Relaxed point defects in Sn4B2O11 (P-1)

Each is one defect in a periodic cell, named by the atoms that it adds and removes. Nearby atoms may have rearranged, and its site needn't be the most stable one. Unless it was free, the lattice is the bulk crystal's, which may come from another functional.

One O vacancy (B16O87Sn32, charge +2), loosely relaxed in r2SCAN:
135
Lattice="6.7068 -6.4306 0.0366 -6.7174 -6.4423 -0.0945 0.583 -0.0802 -18.0472" pbc="T T T"
O 2.258 -9.721 -17.655
O -4.454 -6.503 -17.72
O 2.26 -6.499 -17.638
O 2.261 -3.281 -17.633
Sn -1.127 -9.729 -16.477
Sn -1.129 -6.511 -16.478
Sn -1.125 -3.29 -16.457
O 0.163 -11.34 -16.428
Sn -4.487 -8.122 -16.434
O -2.429 -8.123 -16.39
O 0.169 -8.12 -16.416
Sn 2.222 -8.122 -16.354
Sn 5.586 -6.508 -16.4
Sn -4.487 -4.901 -16.411
O -2.429 -4.899 -16.374
O 0.17 -4.9 -16.399
O 0.173 -1.683 -16.392
O 4.279 -8.114 -16.314
Sn 2.228 -4.885 -16.343
O 4.288 -4.896 -16.294
O -4.544 -6.516 -15.131
O 2.174 -6.512 -15.062
O 2.164 -9.736 -15.026
O 2.175 -3.283 -15.012
O -1.071 -9.747 -14.375
O -1.094 -6.534 -14.384
O -1.094 -3.303 -14.362
O 5.637 -6.519 -14.289
Sn -1.169 -11.365 -13.137
O -3.176 -8.12 -13.143
Sn -1.138 -8.143 -13.131
O 3.526 -8.116 -13.068
Sn -4.487 -6.528 -13.11
O -3.19 -4.937 -13.125
Sn -1.147 -4.926 -13.142
O 3.516 -4.906 -13.103
Sn -1.134 -1.706 -13.102
Sn 2.223 -9.742 -12.971
Sn 2.233 -6.507 -13.046
O 0.874 -11.382 -12.87
O 0.917 -8.093 -12.911
O 0.906 -4.92 -12.945
Sn 2.227 -3.286 -12.95
O 0.898 -1.654 -12.915
O -1.292 -9.777 -11.756
O -1.277 -3.328 -11.754
O -1.186 -6.534 -11.747
O 5.298 -6.526 -11.616
O 2.475 -9.769 -10.974
O -4.231 -6.609 -11.035
O 2.446 -3.374 -10.95
O 3.032 -6.449 -10.823
B 4.425 -6.639 -10.531
B -0.585 -6.537 -10.484
O 0.753 -6.206 -10.478
B -0.82 -9.756 -10.439
B -0.819 -3.251 -10.429
O 0.326 -9.048 -10.224
O 0.326 -2.555 -10.225
B 1.659 -9.38 -9.996
B 1.64 -2.91 -9.993
B -4.241 -6.241 -9.859
B 1.985 -6.226 -9.906
O -1.489 -10.368 -9.435
O -1.388 -6.793 -9.43
O -1.517 -3.831 -9.428
O 4.797 -7.02 -9.319
O 2.131 -9.255 -8.694
O 2.099 -2.778 -8.675
O 2.26 -6.068 -8.596
O -4.369 -5.945 -8.622
O 0.214 -0.488 -8.31
B 5.534 -6.763 -8.161
B -1.021 -10.192 -8.109
B -0.983 -6.816 -8.088
B -1.037 -3.718 -8.108
O 0.32 -10.579 -7.923
O 0.32 -7.262 -7.887
O 0.294 -4.147 -7.941
B -5.43 -6.402 -7.786
B 1.398 -9.755 -7.671
B 1.385 -3.345 -7.672
B 1.433 -6.535 -7.609
O -1.769 -9.617 -7.182
O -1.772 -3.166 -7.155
O -1.794 -6.364 -7.148
O 4.928 -6.311 -7.077
O -5.132 -6.39 -6.451
O 1.775 -9.591 -6.349
O 1.806 -6.378 -6.295
O 1.76 -3.181 -6.344
Sn -1.69 -9.613 -5.167
O -0.357 -11.219 -5.088
O -3.008 -8.003 -5.101
O -0.344 -8.015 -5.097
Sn -1.677 -6.405 -5.138
Sn 5.032 -6.389 -5.078
O -3.005 -4.805 -5.073
O -0.345 -4.799 -5.082
Sn -1.685 -3.188 -5.145
O -0.347 -1.581 -5.119
Sn 1.671 -11.214 -4.978
O 3.726 -8.003 -4.998
O 3.723 -4.777 -4.965
Sn 1.682 -1.57 -4.964
Sn 1.692 -8 -4.939
Sn 1.692 -4.777 -4.929
O -5.047 -6.413 -3.803
O 1.671 -9.619 -3.721
O 1.663 -6.395 -3.695
O 1.662 -3.164 -3.703
O -1.668 -9.62 -3.087
O -1.664 -6.412 -3.069
O -1.656 -3.19 -3.068
O 5.062 -6.407 -3.008
O -3.741 -8.022 -1.756
Sn -1.682 -8.028 -1.777
Sn -1.68 -4.803 -1.777
O 0.372 -11.24 -1.711
Sn 1.671 -9.63 -1.657
O 0.374 -8.024 -1.679
O 2.97 -8.021 -1.684
Sn 5.027 -8.02 -1.721
Sn -5.038 -6.417 -1.726
O -3.74 -4.809 -1.748
O 0.376 -4.795 -1.673
O 2.973 -4.797 -1.679
Sn 5.033 -4.801 -1.709
O 0.376 -1.581 -1.662
Sn 1.671 -6.409 -1.631
Sn 1.677 -3.185 -1.635
O -1.711 -9.645 -0.47
O -1.708 -6.416 -0.464
O 4.998 -6.414 -0.392
O -1.71 -3.201 -0.447

One B vacancy (B15O88Sn32, charge -3), loosely relaxed in r2SCAN:
135
Lattice="6.7068 -6.4306 0.0366 -6.7174 -6.4423 -0.0945 0.583 -0.0802 -18.0472" pbc="T T T"
O -4.428 -6.594 -17.693
O 2.29 -6.582 -17.686
O 2.289 -9.816 -17.644
O 2.285 -3.339 -17.642
O 0.198 -11.415 -16.464
Sn -1.1 -9.806 -16.471
O -2.401 -8.203 -16.453
O 0.206 -8.199 -16.457
O 4.311 -8.194 -16.394
Sn -1.102 -6.599 -16.433
Sn 5.618 -6.583 -16.375
O -2.397 -4.988 -16.431
O 0.198 -4.987 -16.432
Sn 2.257 -4.978 -16.358
O 4.315 -4.974 -16.397
Sn -1.1 -3.376 -16.419
O 0.198 -1.77 -16.399
Sn 2.257 -8.205 -16.345
Sn -4.456 -5.009 -16.333
Sn 2.256 -1.75 -16.236
O -4.491 -6.591 -15.057
O 2.217 -6.597 -15.084
O 2.233 -9.818 -15.033
O 2.219 -3.409 -15.039
O -1.072 -9.825 -14.432
O -1.111 -6.624 -14.377
O -1.181 -3.415 -14.375
O 5.583 -6.583 -14.331
O -3.191 -8.218 -13.252
O 3.536 -8.212 -13.157
O 0.864 -1.799 -13.191
Sn -1.147 -11.419 -13.126
Sn -1.165 -8.251 -13.082
O 0.893 -8.21 -13.073
Sn -1.165 -5.023 -13.092
O 0.877 -5.027 -13.083
O 3.519 -5.003 -13.15
Sn -1.146 -1.781 -13.083
O 0.914 -11.46 -13.015
Sn 2.228 -6.614 -12.994
O -3.205 -5.077 -13.012
Sn 2.229 -9.838 -12.917
Sn 2.223 -3.399 -12.914
Sn -4.529 -6.69 -12.776
O -1.364 -9.843 -11.823
O -1.184 -3.408 -11.771
O -1.29 -6.637 -11.741
O 5.485 -6.595 -11.717
O 2.574 -9.723 -10.971
O 2.5 -6.552 -11.018
O 2.174 -3.317 -10.959
O -4.626 -7.271 -10.874
O -0.266 -11.422 -10.442
B -0.716 -10.018 -10.423
O 0.366 -9.076 -10.407
B -0.82 -6.463 -10.425
B 5.728 -6.116 -10.398
B -0.778 -3.106 -10.433
O 0.359 -5.807 -10.303
O 0.166 -2.184 -10.279
B 1.672 -2.148 -10.256
B 1.686 -6.115 -10.058
B 1.676 -9.328 -10.035
O -1.672 -9.795 -9.392
O -1.619 -6.776 -9.39
O -1.496 -3.672 -9.426
O 5.133 -6.708 -9.34
O 2.046 -2.325 -8.753
O 2.036 -9.155 -8.718
O 2.131 -6.054 -8.742
B -1.267 -9.783 -8.097
B -1.173 -6.733 -8.084
B 5.633 -6.6 -8.063
O -4.843 -4.977 -8.089
B -0.983 -3.569 -8.143
O 0.36 -3.891 -8.006
O 0.284 -0.35 -7.936
B 1.426 -10.045 -7.801
O 0.148 -7.049 -7.835
B 1.462 -3.07 -7.829
O 0.001 -10.025 -7.66
B 1.377 -6.504 -7.724
B -5.377 -6.083 -7.587
O -2.174 -9.525 -7.102
O -1.992 -6.381 -7.091
O -1.76 -3.185 -7.123
O 4.812 -6.38 -7.028
O 1.889 -6.435 -6.403
O 1.859 -3.129 -6.411
O 1.916 -9.699 -6.322
O -4.856 -6.451 -6.315
Sn -1.626 -9.675 -5.21
O -0.292 -11.292 -5.082
O -0.293 -8.061 -5.111
Sn 1.759 -8.083 -5.073
Sn -1.631 -6.461 -5.134
Sn 5.089 -6.452 -5.069
O -0.267 -4.86 -5.141
Sn 1.771 -4.815 -5.08
Sn -1.607 -3.238 -5.144
O -0.278 -1.628 -5.065
Sn 1.78 -11.249 -4.971
Sn 1.774 -1.618 -4.969
O -2.922 -8.051 -4.871
O 3.797 -8.066 -4.911
O -2.89 -4.837 -4.892
O 3.78 -4.847 -4.876
O 1.708 -6.458 -3.775
O 1.705 -9.648 -3.692
O -5.007 -6.454 -3.739
O 1.694 -3.254 -3.728
O -1.567 -9.697 -3.084
O -1.541 -6.463 -3.046
O 5.128 -6.476 -2.983
O -1.556 -3.256 -3.037
O -3.681 -8.091 -1.758
Sn -1.625 -8.094 -1.793
Sn -1.619 -4.873 -1.751
O 0.427 -11.3 -1.674
O 0.428 -8.081 -1.67
O 3.035 -8.082 -1.678
Sn -4.983 -6.48 -1.687
Sn 1.731 -6.475 -1.703
O -3.675 -4.868 -1.718
O 0.437 -4.864 -1.669
O 3.034 -4.863 -1.686
Sn 5.094 -4.865 -1.707
Sn 1.733 -3.254 -1.651
Sn -1.616 -1.659 -1.738
O 0.436 -1.651 -1.656
Sn 1.725 -9.689 -1.644
O -1.659 -9.707 -0.477
O -1.662 -6.497 -0.447
O 5.065 -6.484 -0.385
O -1.652 -3.275 -0.427

One Sn vacancy (B16O88Sn31, charge -4), loosely relaxed in r2SCAN:
135
Lattice="6.7068 -6.4306 0.0366 -6.7174 -6.4423 -0.0945 0.583 -0.0802 -18.0472" pbc="T T T"
O -4.433 -6.518 -17.757
O 2.278 -9.764 -17.707
O 2.282 -6.512 -17.697
O 2.287 -3.326 -17.684
O -2.421 -8.169 -16.572
O 0.206 -8.17 -16.608
O 0.206 -4.928 -16.579
O 0.211 -1.692 -16.576
O 0.194 -11.368 -16.51
O 4.29 -8.122 -16.504
O -2.413 -4.932 -16.549
Sn -1.106 -9.752 -16.438
Sn -4.469 -8.154 -16.434
Sn 2.243 -8.14 -16.369
Sn -1.101 -6.537 -16.393
Sn 5.609 -6.545 -16.352
Sn -4.443 -4.931 -16.356
O 4.305 -4.927 -16.403
Sn -1.102 -3.329 -16.372
Sn 2.229 -4.924 -16.306
O -4.534 -6.574 -15.165
O 2.18 -9.734 -15.114
O 2.218 -6.552 -15.1
O 2.227 -3.308 -15.082
O -1.048 -6.628 -14.479
O -1.049 -3.253 -14.456
O -1.079 -9.751 -14.417
O 5.638 -6.569 -14.33
O -3.245 -4.954 -13.257
Sn -1.116 -11.384 -13.155
O -3.18 -8.208 -13.211
Sn -1.114 -8.055 -13.164
O 3.522 -8.107 -13.162
O 3.618 -4.942 -13.107
Sn -1.126 -1.845 -13.124
O 0.868 -11.375 -13.036
Sn 2.318 -9.793 -12.973
O 0.946 -8.2 -13.026
Sn -4.404 -6.538 -13.026
Sn 2.197 -6.521 -12.956
O 1.011 -4.932 -13.026
O 0.939 -1.689 -12.979
Sn 2.213 -3.36 -12.935
O -1.196 -9.774 -11.771
O 5.498 -6.546 -11.681
O -1.291 -6.869 -11.611
O -1.431 -3.062 -11.591
O -4.317 -6.627 -10.997
O 2.377 -9.836 -10.944
O 2.429 -6.636 -10.937
O 2.465 -3.346 -10.915
B -0.818 -9.586 -10.469
B -0.854 -6.484 -10.431
B 5.906 -6.39 -10.385
B -0.864 -3.071 -10.398
O 0.319 -12.096 -10.206
O 0.317 -8.871 -10.169
O 0.309 -5.757 -10.203
O 0.364 -2.457 -10.158
B -5.074 -6.096 -10.068
B 1.627 -9.3 -10.012
B 1.612 -6.144 -10.021
B 1.662 -2.88 -9.981
O -1.579 -10.035 -9.418
O -1.617 -6.763 -9.301
O 5.157 -6.844 -9.332
O -1.548 -3.587 -9.313
O 2.095 -9.216 -8.673
O -4.618 -6.007 -8.727
O 2.083 -6.047 -8.676
O 2.122 -2.814 -8.634
B -1.125 -9.992 -8.121
B 5.605 -6.797 -8.033
B -1.142 -6.746 -8.04
B -1.089 -3.583 -8.041
O 0.185 -10.407 -7.85
O 0.168 -7.186 -7.777
O 0.223 -4.012 -7.776
O 0.209 -0.773 -7.797
B 1.354 -9.724 -7.684
B -5.347 -6.518 -7.732
B 1.346 -6.513 -7.666
B 1.384 -3.312 -7.641
O -1.908 -9.566 -7.122
O 4.819 -6.353 -7.044
O -1.914 -6.31 -7.031
O -1.868 -3.138 -7.041
O 1.815 -9.63 -6.35
O -4.891 -6.412 -6.398
O 1.835 -6.404 -6.335
O 1.844 -3.191 -6.307
O -0.316 -11.265 -5.117
Sn -1.657 -9.651 -5.145
O -0.314 -8.05 -5.082
Sn -1.652 -6.433 -5.082
Sn 5.06 -6.433 -5.065
Sn -1.647 -3.22 -5.079
O -0.304 -1.608 -5.058
Sn 1.722 -11.242 -4.988
O -2.963 -8.042 -4.982
Sn 1.723 -8.023 -4.985
O -0.306 -4.828 -5.042
Sn 1.727 -4.808 -4.96
O 3.748 -8.033 -4.927
O -2.964 -4.815 -4.937
O 3.756 -4.818 -4.918
Sn 1.731 -1.587 -4.947
O -5.033 -6.429 -3.785
O 1.674 -9.636 -3.737
O 1.683 -6.427 -3.723
O 1.685 -3.203 -3.706
O -1.618 -9.65 -3.087
O -1.614 -6.439 -3.041
O 5.097 -6.44 -3.008
O -1.61 -3.215 -3.031
O 0.396 -11.265 -1.776
O -3.713 -8.055 -1.816
O 2.998 -8.043 -1.752
O -3.706 -4.833 -1.814
O 3 -4.829 -1.757
Sn 1.7 -9.659 -1.658
Sn -1.658 -8.057 -1.734
O 0.399 -8.051 -1.743
Sn 5.054 -8.041 -1.668
Sn -5.008 -6.44 -1.707
Sn -1.655 -4.832 -1.706
O 0.398 -4.828 -1.74
Sn 5.056 -4.83 -1.698
O 0.405 -1.606 -1.713
Sn 1.695 -6.435 -1.648
Sn 1.698 -3.222 -1.634
O -1.693 -9.689 -0.49
O -1.691 -6.455 -0.456
O 5.024 -6.422 -0.407
O -1.688 -3.222 -0.44

One Sn vacancy (B16O88Sn31, charge -3, atomic moments summing to 0.8 μB), loosely relaxed in r2SCAN:
135
Lattice="6.7068 -6.4306 0.0366 -6.7174 -6.4423 -0.0945 0.583 -0.0802 -18.0472" pbc="T T T"
O 2.288 -9.758 -17.698
O -4.42 -6.521 -17.747
O 2.302 -6.528 -17.691
O 2.306 -3.312 -17.677
O 0.212 -8.173 -16.586
O 0.219 -4.929 -16.584
O 0.218 -1.687 -16.558
O 0.199 -11.368 -16.492
O -2.417 -8.169 -16.504
O -2.401 -4.93 -16.506
Sn -1.098 -9.756 -16.44
Sn -4.467 -8.149 -16.424
Sn 2.245 -8.143 -16.354
O 4.294 -8.125 -16.434
Sn -1.092 -6.538 -16.384
Sn 5.617 -6.541 -16.353
Sn -4.439 -4.931 -16.361
Sn 2.243 -4.924 -16.35
O 4.306 -4.927 -16.379
Sn -1.088 -3.328 -16.364
O -4.532 -6.569 -15.151
O 2.178 -9.739 -15.102
O 2.188 -6.522 -15.079
O 2.196 -3.335 -15.064
O -0.939 -6.592 -14.456
O -1.091 -9.755 -14.407
O -0.924 -3.286 -14.435
O 5.624 -6.565 -14.318
Sn -1.129 -11.382 -13.15
O -3.142 -8.177 -13.235
O 3.563 -8.138 -13.196
Sn -1.084 -8.049 -13.171
O -3.215 -4.952 -13.25
O 3.553 -4.934 -13.123
Sn -1.094 -1.85 -13.125
O 0.87 -11.371 -13.035
Sn 2.332 -9.812 -12.97
O 0.972 -8.196 -13.015
Sn 2.267 -6.588 -12.99
Sn -4.389 -6.514 -13.019
Sn 2.268 -3.285 -12.974
O 0.963 -1.682 -12.973
O 0.922 -4.931 -12.893
O -1.218 -9.777 -11.782
O 5.471 -6.531 -11.689
O -1.305 -6.885 -11.611
O -1.434 -3.063 -11.601
O -4.313 -6.647 -11.001
O 2.438 -6.574 -10.984
O 2.399 -3.433 -10.96
O 2.393 -9.825 -10.95
B -0.826 -9.588 -10.475
B -0.864 -6.471 -10.442
B 5.898 -6.381 -10.389
B -0.883 -3.062 -10.399
O 0.309 -5.733 -10.265
O 0.324 -12.102 -10.231
O 0.318 -8.881 -10.197
O 0.353 -2.455 -10.173
B -5.074 -6.112 -10.072
B 1.625 -9.312 -10.015
B 1.607 -6.124 -10.048
B 1.632 -2.914 -10.001
O -1.589 -10.026 -9.427
O 5.152 -6.835 -9.339
O -1.615 -6.723 -9.307
O -1.566 -3.568 -9.316
O 2.085 -9.228 -8.679
O 2.069 -6.067 -8.71
O -4.623 -6.022 -8.735
O 2.121 -2.864 -8.675
B -1.136 -9.991 -8.123
B 5.601 -6.799 -8.036
B -1.148 -6.733 -8.041
B -1.1 -3.578 -8.042
O 0.174 -10.414 -7.863
O 0.159 -7.191 -7.795
O 0.213 -4.02 -7.798
O 0.205 -0.787 -7.811
B 1.342 -9.731 -7.687
B -5.355 -6.524 -7.735
B 1.338 -6.523 -7.683
B 1.377 -3.325 -7.661
O -1.917 -9.563 -7.126
O 4.819 -6.353 -7.049
O -1.918 -6.308 -7.03
O -1.869 -3.135 -7.039
O 1.801 -9.632 -6.354
O -4.903 -6.411 -6.402
O 1.832 -6.404 -6.357
O 1.836 -3.186 -6.33
O -0.322 -11.264 -5.115
Sn -1.66 -9.65 -5.15
O -0.318 -8.047 -5.084
Sn -1.656 -6.43 -5.079
Sn 5.056 -6.433 -5.07
Sn -1.651 -3.22 -5.075
O -0.309 -1.607 -5.055
Sn 1.719 -11.24 -4.987
O -2.965 -8.041 -4.978
Sn 1.721 -8.022 -4.991
O -0.308 -4.827 -5.047
Sn 1.725 -4.806 -4.976
Sn 1.728 -1.586 -4.953
O 3.746 -8.032 -4.923
O -2.968 -4.815 -4.932
O 3.753 -4.817 -4.92
O -5.039 -6.429 -3.784
O 1.667 -9.633 -3.736
O 1.678 -6.421 -3.732
O 1.68 -3.204 -3.714
O -1.62 -9.65 -3.081
O -1.61 -6.435 -3.03
O 5.095 -6.437 -3.002
O -1.606 -3.216 -3.02
O 0.396 -11.264 -1.753
O -3.715 -8.053 -1.808
O -3.711 -4.832 -1.799
Sn 1.699 -9.656 -1.658
Sn -1.66 -8.056 -1.73
O 0.397 -8.048 -1.723
O 2.998 -8.043 -1.743
Sn 5.054 -8.041 -1.664
Sn -5.01 -6.44 -1.706
Sn 1.697 -6.44 -1.66
Sn -1.659 -4.829 -1.695
O 0.401 -4.828 -1.708
O 2.996 -4.828 -1.74
Sn 5.056 -4.828 -1.689
O 0.404 -1.607 -1.695
Sn 1.7 -3.216 -1.645
O -1.7 -9.685 -0.479
O -1.7 -6.456 -0.441
O 5.016 -6.424 -0.396
O -1.697 -3.219 -0.424

One interstitial O atom (B16O89Sn32, charge -2), loosely relaxed in r2SCAN:
137
Lattice="6.7068 -6.4306 0.0366 -6.7174 -6.4423 -0.0945 0.583 -0.0802 -18.0472" pbc="T T T"
O 2.277 -9.735 -17.651
O -4.443 -6.516 -17.71
O 2.276 -3.298 -17.654
O 2.279 -6.542 -17.648
O 0.189 -11.353 -16.487
Sn -1.11 -9.749 -16.465
O -2.413 -8.14 -16.462
O 0.192 -8.142 -16.452
O 0.19 -4.924 -16.461
Sn -4.469 -8.132 -16.392
O 4.31 -8.131 -16.392
Sn -1.105 -6.538 -16.447
Sn 5.61 -6.523 -16.394
O -2.405 -4.931 -16.443
O 4.307 -4.918 -16.393
Sn -1.11 -3.318 -16.445
O 0.196 -1.708 -16.437
Sn 2.25 -8.15 -16.263
Sn -4.466 -4.908 -16.335
Sn 2.248 -4.922 -16.332
O -4.494 -6.538 -15.085
O 2.216 -3.317 -15.053
O 2.219 -9.763 -15.005
O 2.177 -6.509 -15.042
O -1.109 -9.757 -14.42
O -1.117 -6.55 -14.395
O -1.084 -3.359 -14.397
O 5.679 -6.517 -14.35
O 3.582 -8.109 -13.351
O -3.168 -8.141 -13.185
O 3.566 -4.917 -13.207
Sn -1.122 -11.378 -13.135
O 0.91 -11.319 -13.095
Sn -1.13 -8.177 -13.119
O 0.899 -8.112 -13.082
Sn -1.124 -4.958 -13.118
O -3.158 -4.943 -13.1
Sn -1.129 -1.727 -13.144
O 0.9 -1.75 -13.092
O 0.915 -4.938 -13.011
Sn 2.262 -3.331 -12.952
Sn 2.291 -6.568 -12.891
Sn -4.509 -6.548 -12.949
Sn 2.288 -9.745 -12.737
O -1.276 -9.805 -11.779
O -1.257 -3.345 -11.762
O -1.249 -6.577 -11.748
O 5.468 -6.598 -11.721
O 2.62 -8.68 -11.074
O -4.662 -6.719 -10.997
O 2.658 -6.065 -10.987
O 2.442 -3.219 -10.968
O 2.082 -10.802 -10.61
B -0.758 -9.69 -10.44
B -0.761 -6.473 -10.434
B 5.81 -6.39 -10.356
B -0.829 -3.193 -10.434
O 0.394 -9.031 -10.312
O 0.413 -5.815 -10.283
O 0.057 -11.935 -10.213
B -5.134 -5.627 -10.193
O 0.294 -2.459 -10.239
B 1.851 -9.437 -10.136
B 1.768 -5.994 -10.014
B 1.642 -2.736 -10.025
O -1.613 -9.964 -9.409
O 5.091 -6.975 -9.359
O -1.539 -6.868 -9.403
O -1.548 -3.715 -9.414
O -4.741 -5.831 -8.756
O 2.169 -9.241 -8.704
O 2.151 -5.996 -8.671
O 2.079 -2.694 -8.685
B -1.149 -9.938 -8.115
B -1.082 -6.808 -8.098
B 5.565 -6.847 -8.059
B -1.08 -3.624 -8.107
O 0.234 -7.197 -7.866
O 0.246 -4.015 -7.896
O 0.161 -10.285 -7.83
B -5.394 -6.467 -7.809
O 0.179 -0.774 -7.841
B 1.393 -9.702 -7.738
B 1.398 -6.516 -7.686
B 1.375 -3.264 -7.694
O -1.978 -9.567 -7.122
O -1.871 -6.36 -7.121
O 4.779 -6.391 -7.074
O -1.844 -3.157 -7.122
O 1.852 -9.619 -6.364
O -4.912 -6.414 -6.442
O 1.808 -3.183 -6.352
O 1.833 -6.412 -6.345
Sn -1.664 -9.652 -5.166
O -0.329 -11.264 -5.122
O -0.319 -8.047 -5.101
Sn -1.653 -6.434 -5.14
Sn 5.054 -6.427 -5.1
O -0.31 -4.828 -5.091
Sn -1.651 -3.217 -5.137
O -0.317 -1.609 -5.067
Sn 1.718 -11.24 -5.039
O -2.965 -8.028 -4.983
Sn 1.724 -8.039 -4.988
O -2.953 -4.823 -4.984
Sn 1.725 -4.807 -4.98
Sn 1.724 -1.571 -4.989
O 3.755 -8.039 -4.923
O 3.747 -4.819 -4.912
O -5.035 -6.419 -3.792
O 1.673 -9.654 -3.726
O 1.676 -6.427 -3.717
O 1.681 -3.194 -3.719
O -1.622 -9.651 -3.085
O -1.61 -6.435 -3.062
O -1.606 -3.223 -3.056
O 5.098 -6.426 -3.012
Sn -1.657 -8.051 -1.776
O -3.715 -8.044 -1.774
Sn -1.653 -4.831 -1.76
O 0.393 -11.261 -1.706
O 0.398 -8.048 -1.698
O 2.999 -8.048 -1.714
Sn 5.053 -8.042 -1.729
Sn -5.015 -6.435 -1.71
O -3.708 -4.832 -1.749
O 0.403 -4.826 -1.683
O 3 -4.826 -1.697
Sn 5.056 -4.824 -1.705
O 0.403 -1.603 -1.676
Sn 1.696 -9.656 -1.644
Sn 1.699 -6.44 -1.639
Sn 1.701 -3.215 -1.647
O -1.69 -9.664 -0.479
O -1.681 -6.447 -0.462
O -1.682 -3.222 -0.454
O 5.029 -6.442 -0.406

One interstitial O atom (B16O89Sn32, charge -1, atomic moments summing to 0.9 μB), loosely relaxed in r2SCAN:
137
Lattice="6.7068 -6.4306 0.0366 -6.7174 -6.4423 -0.0945 0.583 -0.0802 -18.0472" pbc="T T T"
O -4.448 -6.507 -17.704
O 2.271 -6.522 -17.659
O 2.27 -3.277 -17.656
O 2.27 -9.73 -17.65
O 0.178 -11.342 -16.465
Sn -1.119 -9.735 -16.47
Sn -1.114 -6.517 -16.461
Sn -1.116 -3.3 -16.461
Sn -4.472 -8.12 -16.396
O -2.414 -8.125 -16.445
O 0.183 -8.127 -16.441
O 4.299 -8.118 -16.381
Sn 5.601 -6.511 -16.402
Sn -4.474 -4.905 -16.351
O -2.414 -4.912 -16.422
O 0.183 -4.907 -16.448
Sn 2.24 -4.897 -16.36
O 4.298 -4.905 -16.38
O 0.19 -1.692 -16.416
Sn 2.242 -8.132 -16.311
O -4.494 -6.522 -15.082
O 2.177 -6.494 -15.072
O 2.217 -3.306 -15.05
O 2.205 -9.738 -15.024
O -1.118 -9.746 -14.41
O -1.106 -6.533 -14.392
O -1.107 -3.331 -14.4
O 5.633 -6.502 -14.343
O 3.55 -8.102 -13.282
O -3.171 -8.129 -13.176
Sn -1.134 -11.362 -13.13
O 0.9 -11.309 -13.092
Sn -1.143 -8.155 -13.128
O -3.175 -4.908 -13.095
Sn -1.138 -4.929 -13.125
O 3.554 -4.895 -13.134
Sn -1.138 -1.709 -13.142
O 0.889 -1.718 -13.084
O 0.907 -8.116 -13.029
Sn -4.504 -6.536 -12.972
Sn 2.251 -6.505 -13.004
O 0.899 -4.907 -13.029
Sn 2.239 -3.294 -12.963
Sn 2.253 -9.723 -12.864
O -1.229 -9.761 -11.774
O -1.244 -6.545 -11.76
O -1.242 -3.327 -11.767
O 5.474 -6.576 -11.717
O 2.8 -8.898 -10.972
O -4.563 -6.709 -11.012
O 2.53 -6.455 -11.021
O 2.439 -3.332 -10.975
O 2.017 -10.772 -10.629
B -0.728 -9.613 -10.445
B -0.782 -6.419 -10.439
B 5.843 -6.412 -10.354
B -0.803 -3.187 -10.436
O 0.444 -8.951 -10.322
O 0.387 -5.741 -10.271
O 0.129 -12.006 -10.194
B -5.089 -5.698 -10.171
O 0.333 -2.469 -10.249
B 1.794 -9.469 -10.048
B 1.706 -6.111 -10.033
B 1.662 -2.813 -10.024
O -1.554 -9.932 -9.418
O 5.107 -6.981 -9.362
O -1.545 -6.847 -9.416
O -1.532 -3.697 -9.419
O -4.683 -5.862 -8.761
O 2.149 -9.288 -8.664
O 2.138 -6.095 -8.71
O 2.108 -2.762 -8.696
B -1.129 -9.947 -8.105
B 5.593 -6.852 -8.059
B -1.096 -6.809 -8.101
B -1.071 -3.625 -8.106
O 0.212 -7.232 -7.873
O 0.25 -4.032 -7.893
O 0.213 -0.782 -7.866
O 0.165 -10.353 -7.821
B -5.364 -6.475 -7.803
B 1.377 -9.742 -7.687
B 1.382 -6.554 -7.693
B 1.384 -3.289 -7.693
O -1.957 -9.557 -7.127
O -1.875 -6.351 -7.125
O 4.816 -6.383 -7.077
O -1.837 -3.152 -7.127
O -4.909 -6.406 -6.438
O 1.819 -6.416 -6.361
O 1.813 -3.182 -6.356
O 1.829 -9.63 -6.339
Sn -1.664 -9.648 -5.157
O -0.33 -11.259 -5.108
O -0.32 -8.042 -5.1
Sn -1.654 -6.428 -5.139
Sn 5.059 -6.426 -5.093
O -0.311 -4.824 -5.093
Sn -1.65 -3.213 -5.136
O -0.315 -1.607 -5.071
Sn 1.716 -11.245 -5.015
O -2.966 -8.026 -4.991
Sn 1.722 -8.031 -4.987
O -2.955 -4.816 -4.984
Sn 1.723 -4.802 -4.992
Sn 1.723 -1.57 -4.991
O 3.752 -8.034 -4.937
O 3.747 -4.817 -4.927
O -5.034 -6.423 -3.786
O 1.678 -9.645 -3.721
O 1.678 -6.418 -3.727
O 1.684 -3.192 -3.725
O -1.628 -9.644 -3.081
O -1.612 -6.428 -3.063
O -1.612 -3.213 -3.055
O 5.089 -6.42 -3.008
O -3.718 -8.037 -1.765
Sn -1.66 -8.043 -1.78
Sn -1.656 -4.823 -1.768
O 0.393 -11.254 -1.701
O 0.395 -8.038 -1.691
O 2.996 -8.036 -1.705
Sn 5.052 -8.031 -1.729
Sn -5.019 -6.432 -1.707
Sn 1.695 -6.43 -1.654
O -3.715 -4.825 -1.744
O 0.4 -4.817 -1.683
O 2.996 -4.816 -1.691
Sn 5.055 -4.815 -1.708
Sn 1.698 -3.205 -1.655
O 0.4 -1.597 -1.67
Sn 1.693 -9.645 -1.648
O -1.69 -9.654 -0.475
O -1.685 -6.436 -0.463
O -1.687 -3.213 -0.459
O 5.025 -6.428 -0.404
